Relaxed surfaces of Cu3Ge (Pm-3m)

Miller indices refer to the conventional cell with roughly a = 3.7 Å. A slab's termination, or an adsorbate's site, needn't be the most stable one. Unless it was free, the lattice is the bulk crystal's, which may come from another functional.

A (111) slab (12 Cu and 4 Ge atoms), relaxed in r2SCAN:
16
Lattice="5.194 0 0 2.597 4.4981 0 0 0 20.5013" pbc="T T F"
Ge 5.194 2.999 6.918
Cu 1.282 0.74 7.114
Cu 3.912 0.74 7.114
Cu 2.597 3.018 7.114
Ge 2.597 1.499 9.15
Cu 5.194 1.513 9.202
Cu 3.907 3.742 9.202
Cu 6.481 3.742 9.202
Cu 3.907 2.256 11.299
Cu 6.481 2.256 11.299
Cu 5.194 4.484 11.299
Ge 0 0 11.351
Cu 1.315 0.759 13.387
Cu 3.879 0.759 13.387
Cu 2.597 2.98 13.387
Ge 5.194 2.999 13.583

A (111) slab with S added as an adsorbate (12 Cu, 4 Ge and 1 S atoms), relaxed in r2SCAN with the first 8 atoms held:
17
Lattice="5.194 0 0 2.597 4.4981 0 0 0 20.5013" pbc="T T F"
Ge 5.194 2.999 5.668
Cu 1.282 0.74 5.864
Cu 3.912 0.74 5.864
Cu 2.597 3.018 5.864
Ge 2.597 1.499 7.9
Cu 5.194 1.513 7.952
Cu 3.907 3.742 7.952
Cu 6.481 3.742 7.952
Ge 0 0 10.013
Cu 2.597 0.008 10.064
Cu 1.305 2.245 10.064
Cu 3.889 2.245 10.064
Ge 5.194 2.999 12.133
Cu 1.338 0.772 12.182
Cu 3.856 0.772 12.182
Cu 2.597 2.953 12.182
S 0 0 13.794

A (111) slab with S added as an adsorbate (12 Cu, 4 Ge and 1 S atoms), relaxed in r2SCAN with the first 8 atoms held:
17
Lattice="5.194 0 0 2.597 4.4981 0 0 0 20.5013" pbc="T T F"
Ge 5.194 2.999 5.668
Cu 1.282 0.74 5.864
Cu 3.912 0.74 5.864
Cu 2.597 3.018 5.864
Ge 2.597 1.499 7.9
Cu 5.194 1.513 7.952
Cu 3.907 3.742 7.952
Cu 6.481 3.742 7.952
Cu 2.598 0.007 10.011
Cu 3.89 2.245 10.011
Cu 6.447 2.275 10.082
Ge 2.643 4.471 10.056
Cu 3.888 0.754 11.991
Cu 1.314 0.754 12.153
Cu 2.601 2.984 12.153
Ge 5.031 3.093 12.303
S 6.477 2.258 13.846

A (111) slab with S added as an adsorbate (12 Cu, 4 Ge and 1 S atoms), relaxed in r2SCAN with the first 8 atoms held:
17
Lattice="5.194 0 0 2.597 4.4981 0 0 0 20.5013" pbc="T T F"
Ge 5.194 2.999 5.668
Cu 1.282 0.74 5.864
Cu 3.912 0.74 5.864
Cu 2.597 3.018 5.864
Ge 2.597 1.499 7.9
Cu 5.194 1.513 7.952
Cu 3.907 3.742 7.952
Cu 6.481 3.742 7.952
Ge 0.007 0.004 9.974
Cu 3.869 2.233 10.045
Cu 6.482 2.295 10.076
Cu 5.228 4.466 10.076
Cu 1.357 0.784 12.002
Cu 3.957 0.822 12.15
Cu 2.692 3.016 12.15
Ge 5.162 2.98 12.335
S 6.644 3.835 13.851
